Relaxed surfaces of WMoS2Se2 (P-6m2)

Miller indices refer to the conventional cell with roughly a = 3.2 Å, c = 12.2 Å. A slab's termination, or an adsorbate's site, needn't be the most stable one. Unless it was free, the lattice is the bulk crystal's, which may come from another functional.

A (0001) slab (1 Mo, 2 S, 2 Se and 1 W atoms), relaxed in r2SCAN+rVV10 with the first 2 atoms held:
6
Lattice="3.2361 0 0 -1.6181 2.8026 0 0 0 24.3555" pbc="T T F"
Se 0 1.868 10.747
S 0 0 13.913
Se 0 1.868 7.371
W 0 0 9.058
Mo 0 1.868 15.449
S 0 0 16.985

A (11-28) slab (10 Mo, 20 S, 20 Se and 10 W atoms), relaxed in r2SCAN+rVV10:
60
Lattice="5.6052 0 0 0 18.1908 0 0 0 27.3749" pbc="T T F"
Se 1.833 7.96 7.139
S 0.058 16.938 7.582
Se 4.596 6.575 8.306
W 0.163 8.733 8.724
S 2.839 15.75 8.716
Mo 1.703 17.848 8.869
W 2.904 7.962 9.497
Se 1.83 10.324 9.489
Se 1.866 5.605 9.589
S 0.052 0.93 9.783
S 0.006 14.698 9.833
Mo 4.619 16.92 9.778
Se 4.671 4.346 10.743
W 5.519 6.737 10.725
Se 4.596 9.154 10.877
S 2.819 13.518 10.937
Mo 1.906 15.735 10.94
S 2.84 17.959 10.967
Se 1.866 3.195 11.914
W 2.81 5.535 11.939
Se 1.864 7.882 11.855
S 0.012 12.392 12.019
Mo 4.675 14.599 12.046
S 0.005 16.815 12.003
Se 4.664 2.019 13.099
W 5.591 4.374 13.101
Se 4.672 6.735 13.114
S 2.811 11.248 13.122
Mo 1.872 13.461 13.142
S 2.816 15.672 13.16
S 0.013 10.115 14.215
Mo 4.674 12.326 14.233
Se 1.87 0.861 14.26
W 2.789 3.222 14.274
Se 1.861 5.577 14.276
S 0.008 14.539 14.253
Mo 1.872 11.188 15.329
W 0.008 2.061 15.436
S 2.807 8.972 15.372
S 2.815 13.395 15.356
Se 4.669 4.401 15.461
Se 4.666 17.905 15.52
S 0.037 7.828 16.408
Mo 4.709 10.052 16.435
S 0.017 12.269 16.438
Se 1.793 16.633 16.498
W 2.717 0.86 16.65
Se 1.869 3.25 16.632
S 2.809 11.089 17.542
S 2.855 6.666 17.592
Mo 1.817 8.867 17.597
Se 4.668 1.992 17.786
Se 4.633 15.463 17.886
W 0.101 17.825 17.878
Mo 4.506 7.939 18.506
S 0.036 10.037 18.659
W 2.966 17.054 18.651
Se 1.794 1.021 19.069
S 2.861 8.849 19.793
Se 4.636 17.827 20.236

A (10-15) slab (6 Mo, 12 S, 12 Se and 6 W atoms), relaxed in r2SCAN+rVV10 with the first 12 atoms held:
36
Lattice="3.2361 0 0 1.6181 18.9659 0 0 0 24.992" pbc="T T F"
Se 1.618 2.643 11.147
Mo 3.236 14.299 11.451
S 3.236 11.883 11.574
W 3.236 4.471 11.765
Se 3.236 6.99 11.754
S 1.618 16.025 11.956
Se 3.236 0.572 13.036
Mo 1.618 12.229 13.339
S 1.618 9.813 13.463
Se 1.618 4.919 13.643
W 1.618 2.4 13.654
S 3.236 13.954 13.845
Se 3.236 10.497 6.658
Se 1.618 6.975 7.276
S 3.236 0.913 7.436
S 3.236 15.975 7.773
Mo 3.236 18.289 7.91
W 3.236 8.703 8.081
Se 3.236 4.786 9.244
Mo 1.618 16.303 9.578
S 1.618 13.91 9.694
W 1.618 6.62 9.857
Se 1.618 9.22 9.905
S 3.236 18.076 10.152
Se 3.236 17.326 14.847
Mo 3.236 10.228 15.195
S 3.236 7.759 15.306
W 3.236 0.25 15.558
Se 3.236 2.785 15.558
S 1.618 11.938 15.723
Mo 1.618 8.216 17.016
W 3.236 17.166 17.211
Se 1.618 0.621 17.505
S 3.236 9.885 17.642
Se 1.618 15.466 17.859
S 1.618 6.614 18.386

A (10-13) slab (10 Mo, 20 S, 20 Se and 10 W atoms), relaxed in r2SCAN+rVV10 with the first 22 atoms held:
60
Lattice="6.4723 0 0 1.6181 15.2982 0 0 0 26.4469" pbc="T T F"
Se 3.236 13.115 12.053
Se 6.472 13.115 12.053
Mo 3.236 3.285 12.295
Mo 6.472 3.285 12.295
S 1.618 5.082 12.359
S 4.854 5.082 12.359
Se 1.618 8.753 12.538
Se 4.854 8.753 12.538
W 3.236 10.677 12.686
W 6.472 10.677 12.686
S 3.236 0.975 13.012
S 6.472 0.975 13.012
Se 1.618 11.575 14.394
Se 4.854 11.575 14.394
Mo 1.618 1.745 14.637
Mo 4.854 1.745 14.637
S 3.236 3.542 14.701
S 6.472 3.542 14.701
Se 3.236 7.213 14.879
Se 6.472 7.213 14.879
W 1.618 9.137 15.027
W 4.854 9.137 15.027
S 1.615 7.268 6.282
Se 4.855 15.01 6.436
S 4.851 6.978 6.764
Se 1.618 12.129 7.665
Mo 2.946 6.208 7.837
Mo 6.757 6.207 7.838
Se 4.855 11.766 7.803
W 3.476 13.809 8.095
W 6.232 13.809 8.094
S 3.214 3.979 8.304
S 6.492 3.979 8.305
Se 1.618 14.82 9.505
Se 4.855 14.806 9.894
Mo 1.618 4.755 10.013
Mo 4.853 4.803 9.967
S 3.207 6.64 10.064
S 6.5 6.639 10.064
Se 3.211 10.379 10.172
Se 6.498 10.379 10.172
W 1.618 12.321 10.287
W 4.854 12.31 10.268
S 1.619 2.469 10.701
S 4.853 2.516 10.676
S 6.477 14.641 15.243
S 3.237 14.703 15.384
Se 3.225 9.993 16.791
Se 6.484 9.993 16.791
Mo 3.388 0.215 16.867
Mo 6.326 0.218 16.867
S 1.621 1.905 17.09
S 4.855 2.061 17.098
Se 4.854 5.647 17.232
W 3.252 7.559 17.342
W 6.456 7.56 17.343
S 1.58 14.273 18.566
S 4.9 14.269 18.564
Se 1.618 6.465 18.76
Se 4.854 8.348 19.091

A (10-13) slab (10 Mo, 20 S, 20 Se and 10 W atoms), relaxed in r2SCAN+rVV10 with the first 22 atoms held:
60
Lattice="6.4723 0 0 1.6181 15.2982 0 0 0 26.4469" pbc="T T F"
Se 3.236 13.115 12.053
Se 6.472 13.115 12.053
Mo 3.236 3.285 12.295
Mo 6.472 3.285 12.295
S 1.618 5.082 12.359
S 4.854 5.082 12.359
Se 1.618 8.753 12.538
Se 4.854 8.753 12.538
W 3.236 10.677 12.686
W 6.472 10.677 12.686
S 3.236 0.975 13.012
S 6.472 0.975 13.012
Se 1.618 11.575 14.394
Se 4.854 11.575 14.394
Mo 1.618 1.745 14.637
Mo 4.854 1.745 14.637
S 3.236 3.542 14.701
S 6.472 3.542 14.701
Se 3.236 7.213 14.879
Se 6.472 7.213 14.879
W 1.618 9.137 15.027
W 4.854 9.137 15.027
S 1.619 6.2 6.198
Se 4.854 15.01 6.433
S 4.855 7.735 7.236
Se 1.618 12.124 7.671
Mo 3.244 6.204 7.821
Mo 6.467 6.205 7.821
Se 4.854 11.77 7.799
W 3.473 13.809 8.09
W 6.235 13.809 8.09
S 3.278 3.963 8.338
S 6.431 3.964 8.338
Se 1.618 14.812 9.509
Se 4.854 14.802 9.887
Mo 1.619 4.759 9.979
Mo 4.854 4.791 10
S 3.195 6.612 10.075
S 6.514 6.611 10.075
Se 3.212 10.375 10.171
Se 6.497 10.375 10.171
W 1.618 12.317 10.287
W 4.854 12.304 10.273
S 1.619 2.479 10.693
S 4.854 2.493 10.694
S 6.475 14.641 15.245
S 3.235 14.703 15.387
Se 3.226 9.992 16.789
Se 6.482 9.992 16.789
Mo 3.386 0.217 16.868
Mo 6.323 0.219 16.87
S 1.619 1.907 17.091
S 4.854 2.063 17.099
Se 4.854 5.64 17.234
W 3.262 7.557 17.344
W 6.447 7.557 17.344
S 1.578 14.278 18.571
S 4.899 14.273 18.566
Se 1.618 6.461 18.749
Se 4.854 8.344 19.098
